Relaxed structures: amorphous Hf51Ti35Zr14 oxide

A learned potential made each cell by melting and quenching, and DFT then relaxed it at 0 K.

A cell of the glass, with its volume free (Hf17O68Ti12Zr5), relaxed in r2SCAN+rVV10:
102
Lattice="10.5746 0 0 0 10.5746 0 0 0 10.5746" pbc="T T T"
O 3.247 0.92 0.32
O 8.394 1.121 0.294
Hf 5.503 4.633 0.328
O 1.731 6.739 0.433
O 4.307 8.662 0.489
O 6.217 0.19 0.839
O 1.878 9.271 0.833
O 4.179 3.341 0.899
O 7.266 7.816 0.942
O 0.07 1.113 1.518
O 1.928 3.116 1.492
Hf 4.725 1.358 1.617
O 0.224 4.886 1.73
O 3.977 5.85 1.75
O 10.224 7.706 1.704
Hf 2.961 7.771 1.802
Ti 0.14 9.958 1.792
O 8.659 3.114 1.861
O 6.365 5.092 2.153
Hf 7.905 0.984 2.319
Ti 8.437 7.906 2.288
O 8.889 9.762 2.404
Ti 3.168 4.177 2.526
O 6.317 2.3 2.633
Zr 0.19 2.903 2.649
O 4.461 8.155 3.093
O 8.592 6.159 3.18
O 1.3 9.734 3.201
O 4.408 0.266 3.251
O 3.912 2.801 3.409
Zr 0.075 6.021 3.35
Zr 7.671 4.106 3.456
Hf 5.316 6.344 3.514
O 1.839 7.208 3.57
O 1.633 4.254 3.742
O 6.945 7.956 3.725
O 6.803 0.134 3.879
O 9.178 1.625 3.853
O 1.388 1.78 3.911
O 9.695 4.18 4.158
O 3.803 5.28 4.228
O 9.697 8.012 4.312
Hf 5.344 1.667 4.514
Hf 5.533 9.273 4.508
Ti 0.739 8.852 4.628
O 6.728 5.586 4.783
O 6.692 3.066 4.997
Ti 2.237 2.818 5.058
Hf 8.119 7.084 5.301
O 0.463 6.042 5.458
Hf 2.558 6.336 5.534
O 4.544 7.43 5.483
Ti 9.57 1.377 5.606
O 0.265 10.371 5.606
O 3.823 2.197 5.884
O 5.196 0.15 5.974
O 8.273 0.172 6.128
O 1.818 8.403 6.068
O 0.689 2.408 6.203
O 6.767 8.379 6.256
O 8.858 2.9 6.393
Hf 10.436 4.304 6.392
O 2.189 4.406 6.418
O 8.402 5.433 6.592
Hf 6.965 3.795 6.918
O 5.215 4.827 7.067
O 9.059 7.838 7.091
Ti 8.166 9.438 7.331
Hf 1.213 9.942 7.367
Ti 4.491 1.222 7.463
O 3.178 6.415 7.475
Zr 5.164 7.041 7.458
O 3.049 0.044 7.695
O 6.202 2.08 7.765
Ti 3.487 4.596 8.082
O 9.879 10.235 8.07
O 10.281 4.788 8.28
O 3.563 2.672 8.489
Hf 8.61 6.142 8.563
O 4.641 8.532 8.631
O 8.563 1.878 8.764
O 7.433 4.432 8.811
O 6.873 7.221 8.826
O 1.708 8.706 8.887
O 7.407 9.952 8.961
O 5.071 0.383 9.173
O 1.191 0.877 9.201
O 4.636 5.494 9.391
O 10.261 6.998 9.397
Ti 6.797 1.19 9.519
O 2.162 4.45 9.466
Ti 9.904 0.756 9.614
Hf 3.261 9.819 9.702
Hf 2.146 2.483 10.11
Zr 6.162 8.763 10.127
O 0.029 3.004 10.244
Hf 8.564 3.326 10.307
Hf 0.461 5.22 10.298
Ti 0.646 8.159 10.323
O 6.474 2.835 10.481
O 8.934 5.288 10.513
O 10.066 9.646 10.536

A cell of the glass, with its volume free (Hf17O66Ti12Zr4), relaxed in r2SCAN+rVV10:
99
Lattice="10.534 0 0 0 10.534 0 0 0 10.534" pbc="T T T"
O 9.151 4.175 0.047
Zr 0.481 8.965 0.176
O 3.109 4.404 0.53
Ti 0.107 3.24 0.779
O 9.4 7.485 0.803
O 4.016 6.924 0.948
O 0.62 5.047 1.005
O 3.455 1.815 1.117
Ti 2.261 5.989 1.117
Hf 5.857 5.995 1.135
Hf 7.91 0.559 1.231
O 6.903 7.932 1.173
O 3.732 9.313 1.243
O 9.72 1.649 1.283
O 7.299 2.555 1.498
O 6.054 0.16 1.792
Ti 4.344 0.417 2.001
O 0.761 9.922 1.954
O 5.081 4.333 2.106
O 1.167 2.79 2.333
O 7.362 5.56 2.358
O 1.939 7.485 2.386
Ti 0.394 0.982 2.618
Hf 3.336 3.359 2.587
Zr 8.335 7.605 2.591
Ti 3.667 8.168 2.79
O 2.522 5.218 2.904
O 8.502 9.873 2.866
Hf 6.643 3.561 3.199
O 4.739 1.981 3.375
O 9.98 6.676 3.401
O 5.071 7.129 3.351
O 3.846 9.977 3.604
O 1.769 1.022 3.917
O 9.81 1.595 4.052
Hf 1.37 6.354 4.127
O 8.299 4.068 4.31
O 0.311 4.635 4.506
O 7.769 7.049 4.472
O 2.579 8.064 4.633
O 7.052 2.019 4.671
O 2.735 3.304 4.673
O 5.422 4.557 4.733
Hf 8.438 0.223 4.784
Ti 2.015 9.897 4.801
Hf 0.769 2.737 4.917
Ti 9.156 5.68 4.928
O 6.506 10.054 4.92
O 0.221 9.786 5.119
Zr 4.99 0.9 5.21
Hf 5.986 6.453 5.156
O 2.557 5.815 5.809
O 10.353 6.765 5.928
O 4.962 8.161 5.875
O 8.514 9.162 6
O 3.133 0.119 6.054
Ti 7.917 3.219 6.103
Hf 3.805 4.091 6.219
O 7.664 5.234 6.254
O 4.896 2.451 6.42
O 9.732 3.37 6.375
Ti 6.672 9.101 6.641
O 8.217 1.236 6.708
Hf 3.314 7.462 6.679
O 1.266 1.931 6.768
Hf 10.201 8.493 6.911
O 4.835 5.757 7.022
O 6.908 7.35 7.028
O 1.709 8.789 6.968
O 5.548 0.029 7.173
Hf 1.905 0.171 7.795
O 10.343 10.452 7.835
O 7.236 3.601 7.933
O 2.763 3.757 7.995
Hf 0.442 3.282 8.092
Zr 6.643 5.636 8.151
O 7.61 9.49 8.317
Ti 8.74 0.612 8.369
O 0.33 5.173 8.355
O 3.528 7.976 8.615
O 3.483 1.085 8.706
Ti 5.353 0.802 8.826
O 9.354 2.27 8.929
O 9.985 8 8.888
O 8.252 6.292 9.196
O 5.32 2.564 9.574
O 5.899 7.261 9.587
O 1.664 10.016 9.645
O 7.28 1.084 9.738
Hf 3.357 2.908 9.754
Hf 7.893 8.172 9.849
O 1.206 2.674 9.939
Hf 7.449 3.137 9.947
O 5.285 9.897 9.856
Hf 10.139 6.012 9.96
O 6.303 4.81 10.119
Ti 4.413 8.304 10.086
O 1.402 7.118 10.396
O 9.013 9.897 10.49

A cell of the glass, with its volume free (Hf17O66Ti11Zr5), relaxed in r2SCAN+rVV10:
99
Lattice="10.6016 0 0 0 10.6016 0 0 0 10.6016" pbc="T T T"
O 4.569 8.88 0.113
O 9.496 1.828 0.185
O 2.914 2.519 0.231
O 9.397 6.657 0.401
O 1.322 7.927 0.492
O 7.353 8.118 0.533
O 6.363 5.506 0.578
Ti 2.695 0.669 0.709
O 0.912 4.261 0.679
Ti 10.386 0.438 0.873
O 5.155 3.397 0.9
Ti 7.066 3.699 0.988
O 3.203 5.161 1.005
O 8.852 4.273 1.301
O 4.584 0.939 1.381
O 1.304 1.438 1.741
O 7.038 1.923 1.671
Zr 4.839 9.472 1.986
Hf 4.888 5.495 2.124
Ti 9.375 5.994 2.106
O 2.741 9.788 2.083
Zr 1.997 3.405 2.165
Ti 1.793 7.702 2.186
Ti 7.429 8.088 2.284
O 9.611 0.138 2.437
O 5.57 7.593 2.478
O 6.835 9.865 2.604
Ti 5.267 2.46 2.689
O 7.569 6.158 2.71
O 0.59 6.332 2.725
O 6.355 4.021 2.859
O 3.314 7.024 2.904
O 9.18 7.858 2.93
O 3.82 3.555 3.03
Hf 7.947 0.936 3.181
O 0.945 8.744 3.543
O 0.809 3.637 3.727
O 8.616 2.779 3.89
O 5.981 1.471 4.084
O 4.406 9.506 4.111
O 5.14 5.67 4.173
O 2.716 1.364 4.344
O 9.335 5.44 4.292
Zr 2.428 9.952 4.362
Hf 10.423 7.325 4.508
Ti 9.925 3.576 4.717
Hf 7.141 5.55 4.697
Hf 4.535 7.517 4.696
O 8.18 0.279 5.091
O 6.657 7.527 5.097
O 2.633 8.064 5.402
O 9.38 8.543 5.732
O 10.331 1.924 5.755
Ti 3.124 2.237 5.907
Zr 6.328 0.758 6.035
O 3.401 3.984 6.021
O 6.386 4.202 6.104
O 1.282 10.241 6.067
O 0.594 6.5 6.24
Hf 9.855 10.49 6.246
O 4.484 1.324 6.596
O 8.133 6.115 6.58
O 4.354 6.767 6.593
O 9.756 4.163 6.69
O 5.937 9.561 6.794
Hf 7.554 8.201 6.88
O 1.985 1.872 7.347
Hf 4.66 4.93 7.291
Zr 2.293 7.346 7.339
O 7.23 1.898 7.391
Ti 0.186 2.551 7.474
Ti 9.91 6 7.542
O 8.37 10.047 7.625
Hf 7.645 3.908 7.727
O 3.345 9.057 7.933
O 10.489 0.731 8.071
O 0.881 8.785 8.19
Hf 1.945 10.556 8.216
O 8.925 7.515 8.437
O 9.205 2.659 8.545
O 6.313 5.233 8.491
O 3.124 5.804 8.49
O 6.388 7.883 8.608
O 4.204 3.481 8.806
O 0.907 3.69 8.836
O 0.589 6.374 8.795
Hf 5.093 9.437 8.907
Hf 8.309 0.849 9.11
O 8.813 5.063 9.067
O 3.675 0.547 9.401
O 6.333 0.401 9.495
O 7.062 2.945 9.801
Hf 2.595 4.392 9.84
Hf 7.399 6.572 9.79
Hf 10.434 8.115 9.791
Hf 5.023 2.065 9.994
Hf 9.919 3.762 10.207
O 1.344 10.561 10.247
O 9.414 9.912 10.262

A cell of the glass, with its volume free (Hf17O68Ti12Zr5), relaxed in r2SCAN+rVV10:
102
Lattice="10.5359 0 0 0 10.5359 0 0 0 10.5359" pbc="T T T"
O 2.519 9.487 0.053
O 3.131 1.547 0.198
O 6.838 5.046 0.223
Hf 8.238 8.955 0.195
O 10.268 8.535 0.292
O 4.284 5.061 0.493
O 6.233 8.616 0.699
O 1.838 4.11 0.938
O 3.86 7.536 0.918
Hf 8.581 4.377 0.999
O 7.799 2.433 1.097
O 1.093 6.792 1.137
O 5.708 1.179 1.225
Hf 5.789 6.627 1.163
O 0.644 0.175 1.283
Hf 2.842 5.816 1.638
O 10.029 2.958 1.713
Hf 1.458 8.842 1.709
Hf 9.44 0.969 1.937
O 8.22 9.826 2.106
Zr 3.939 1.167 2.333
O 9.498 5.502 2.483
Ti 1.031 3.464 2.57
O 7.216 7.015 2.588
O 2.046 2.007 2.736
Hf 6.703 2.196 2.843
O 4.791 3.076 2.816
O 4.617 5.869 2.823
O 2.816 9.991 2.913
O 7.136 4.259 3.019
O 10.475 8.228 3.056
Ti 0.429 6.555 3.225
O 2.294 7.442 3.158
O 1.748 5.054 3.264
O 5.675 0.561 3.615
O 8.425 1.552 3.633
Zr 7.014 8.912 3.568
O 10.481 0.29 3.847
Ti 5.207 4.548 3.868
O 5.139 8.511 3.914
Hf 8.155 5.77 4.115
O 0.267 2.953 4.283
O 3.659 1.555 4.489
Hf 3.273 8.589 4.499
Hf 1.66 1.198 4.712
O 8.237 7.696 4.834
O 10.206 6.018 4.912
O 6.285 5.743 4.973
O 7.549 10.214 5.148
Ti 9.228 0.566 5.212
O 6.35 2.616 5.225
O 4.15 4.472 5.354
Ti 5.135 1.169 5.456
O 2.621 10.137 5.668
O 8.475 4.432 5.755
O 3.767 7.178 5.885
Zr 0.031 3.974 5.963
O 1.284 8.044 5.979
O 1.92 2.69 6.099
Hf 9.781 7.674 6.255
O 0.387 0.676 6.37
O 8.952 2.073 6.371
Ti 5.284 6.297 6.408
O 5.401 10.208 6.476
O 1.619 5.081 6.622
O 9.191 9.528 6.659
Ti 3.221 3.7 6.759
Hf 7.346 3.279 6.922
O 4.482 2.274 7.039
O 6.332 7.672 6.972
Ti 7.088 9.714 7.045
Hf 1.484 9.723 7.381
O 8.818 6.499 7.509
Zr 2.274 6.783 7.477
O 6.523 5.063 7.719
O 4.012 5.52 7.717
O 7.407 0.743 7.933
O 0.025 3.348 7.9
O 0.443 7.789 8.208
O 3.17 8.503 8.226
Hf 9.655 1.497 8.333
O 2.583 0.644 8.369
Ti 7.38 6.902 8.514
O 3.057 3.492 8.775
O 7.48 8.831 8.77
O 8.129 2.826 8.887
O 0.295 10.397 8.892
Ti 3.955 1.636 9.002
O 5.54 2.802 9.339
Hf 5.068 4.751 9.308
O 1.686 5.965 9.329
O 5.137 0.172 9.414
O 5.543 6.879 9.49
Hf 1.16 3.984 9.555
O 0.413 2.094 9.947
Zr 4.371 8.766 9.876
Hf 6.839 1.425 9.996
Ti 0.012 6.92 9.957
O 8.496 7 10.091
Ti 1.518 0.594 10.186
O 9.996 5.002 10.225
O 8.645 0.405 10.327

A cell of the glass, with its volume free (Hf17O66Ti12Zr4), relaxed in r2SCAN+rVV10:
99
Lattice="10.6167 0 0 0 10.6167 0 0 0 10.6167" pbc="T T T"
O 1.787 7.011 0.001
O 7.055 4.019 0.224
O 3.012 9.282 0.239
O 8.436 8.464 0.348
Hf 3.985 7.323 0.611
O 9.86 1.261 0.667
O 1.539 4.271 0.685
O 5.38 8.842 0.722
O 4.255 1.328 0.861
O 5.679 6.235 0.879
Hf 7.746 6.637 0.861
Ti 9.334 9.879 0.947
O 9.565 5.728 0.954
Zr 7.704 2.046 1.056
O 3.961 4.147 1.166
O 7.486 0.048 1.435
O 0.324 8.749 1.373
O 1.926 1.801 1.521
Ti 5.746 4.33 1.612
O 6.131 2.617 2.228
O 9.03 2.81 2.372
O 3.13 6.638 2.373
O 7.527 5.18 2.459
Hf 6.213 9.338 2.525
Hf 2.355 4.641 2.591
Hf 0.257 1.601 2.666
O 7.46 7.71 2.678
Hf 3.569 1.206 2.777
O 9.659 10.442 2.795
O 0.609 5.917 2.895
Ti 0.655 7.733 2.866
Hf 9.543 4.65 3.052
O 4.511 10.127 3.061
O 0.695 3.506 3.246
O 5.248 5.098 3.288
O 3.429 3.112 3.435
O 1.873 0.51 3.607
Ti 6.669 6.303 3.822
O 2.024 8.438 3.822
O 5.328 7.686 3.926
O 9.956 8.139 4.009
O 7.072 10.431 4.07
O 8.587 5.881 4.546
Hf 3.485 7.176 4.487
O 3.003 5.197 4.63
Hf 9.001 9.998 4.706
O 10.404 1.075 4.823
Hf 4.693 3.795 4.832
O 4.575 1.545 4.933
O 9.213 3.597 4.925
O 6.641 3.017 5.042
Ti 6.435 1.203 5.177
Zr 1.758 10.032 5.284
O 6.211 5.432 5.474
O 0.95 6.374 5.646
Ti 7.812 4.448 5.866
Hf 9.747 7.067 5.867
O 8.155 8.38 5.874
O 3.291 8.703 5.914
O 8.201 0.837 5.989
O 10.601 9.407 6.107
Ti 9.927 2.304 6.152
O 0.742 3.27 6.49
O 2.251 0.719 6.607
O 3.731 3.535 6.64
Hf 1.884 4.94 6.644
O 3.615 6.284 6.844
O 5.925 1.026 6.978
Hf 3.927 1.514 7.143
O 8.459 5.761 7.087
O 8.269 3.135 7.225
O 5.79 8.002 7.324
Ti 4.051 8.225 7.604
O 9.923 1.122 7.895
O 9.843 7.695 7.898
Zr 7.686 7.784 7.912
Hf 7.678 0.916 8.067
O 6.055 4.487 8.135
Ti 10.386 9.454 8.054
O 8.376 9.654 8.239
O 4.07 9.932 8.21
Ti 4.459 5.332 8.282
O 1.045 5.528 8.281
O 1.51 8.872 8.439
Hf 7.878 4.313 8.964
O 4.022 1.761 9.077
O 3.347 4.365 9.178
O 4.221 7.031 9.218
O 7.706 6.35 9.445
O 6.466 0.266 9.522
Ti 10.273 2.026 9.542
O 1.38 2.121 9.459
O 9.893 3.893 9.499
O 8.119 2.184 9.59
O 10.448 9.924 9.907
Zr 4.681 10.53 10.088
Hf 0.501 5.432 10.171
Ti 1.401 8.78 10.294
Hf 2.973 2.766 10.533

A cell of the glass, with its volume free (Hf17O66Ti11Zr5), relaxed in r2SCAN+rVV10:
99
Lattice="10.7708 0 0 0 10.7708 0 0 0 10.7708" pbc="T T T"
O 4.197 7.185 0.267
Hf 10.307 10.225 0.339
O 1.345 0.921 0.497
O 6.375 8.853 0.601
O 4.547 4.082 0.684
O 2.164 5.005 1.13
O 9.64 1.142 1.465
O 5.98 1.471 1.461
O 1.378 7.569 1.491
O 3.269 9.31 1.526
Zr 0.309 5.79 1.608
Hf 7.029 10.533 1.6
Hf 0.662 2.144 1.955
Zr 5.127 7.871 2.007
O 0.357 9.865 2.205
O 8.586 9.299 2.376
Hf 3.451 4.186 2.509
O 10.592 3.925 2.591
O 4.681 5.931 2.64
O 2.47 2.519 2.711
Ti 1.865 8.877 2.75
O 5.637 9.717 2.932
O 9.67 6.283 3.047
O 6.846 7.162 3.026
O 7.385 3.87 3.254
Ti 9.551 10.713 3.308
O 7.801 0.73 3.356
O 3.778 8.131 3.67
O 0.086 1.27 3.776
O 4.879 3.575 3.882
O 2.403 5.272 3.915
Hf 8.642 7.845 3.93
O 2.455 10.407 3.946
Hf 9.245 4.391 4.023
Zr 6.142 5.431 3.953
Ti 4.327 10.071 4.199
Hf 6.768 2.165 4.269
O 1.428 7.852 4.328
O 4.943 1.068 4.39
O 9.916 9.631 4.619
Ti 3.065 6.696 4.718
O 7.956 5.785 4.964
Ti 1.132 0.413 5.128
O 8.56 2.678 5.19
Hf 3.897 2.49 5.487
O 4.852 6.019 5.481
O 7.471 8.445 5.453
O 2.059 1.809 5.574
O 9.907 7.279 5.552
O 10.162 4.511 5.815
O 4.802 9.483 5.823
O 6.964 0.58 6.127
O 5.949 3.229 6.072
Ti 0.726 7.919 6.161
O 1.501 9.722 6.326
O 2.26 6.767 6.406
Ti 6.543 9.552 6.442
O 10.549 0.821 6.617
O 3.354 4.1 6.571
Hf 8.92 5.984 6.836
Zr 9.747 2.757 6.924
O 4.422 1.356 7.129
Ti 5.089 5.012 7.126
O 6.802 5.648 7.425
Hf 6.445 1.88 7.571
O 0.172 6.223 7.65
Zr 1.864 5.005 7.712
O 10.567 8.764 7.705
O 0.726 3.213 7.832
Ti 0.497 10.449 7.897
O 8.872 4.368 8.156
O 6.707 9.127 8.188
O 2.06 0.658 8.349
O 8.353 1.941 8.26
O 4.034 5.762 8.365
O 8.701 7.075 8.518
O 5.78 3.69 8.689
Ti 3.937 0.518 8.772
Ti 7.317 4.824 9.172
O 10.419 0.743 9.349
O 5.802 0.989 9.263
O 3.822 9.577 9.277
O 2.369 4.032 9.421
Hf 10.627 7.374 9.367
Hf 1.477 2.181 9.63
O 1.935 6.767 9.587
Hf 7.429 8.146 9.746
O 0.912 9.222 9.913
O 3.571 1.815 10.053
O 6.8 6.235 10.144
Hf 8.964 2.006 10.296
Hf 3.477 5.442 10.353
O 7.455 3.344 10.512
Hf 2.732 8.525 10.534
O 9.277 8.577 10.468
O 8.168 0.145 10.673
Hf 5.481 2.494 10.662
O 10.174 5.959 10.716
O 10.697 3.005 10.769
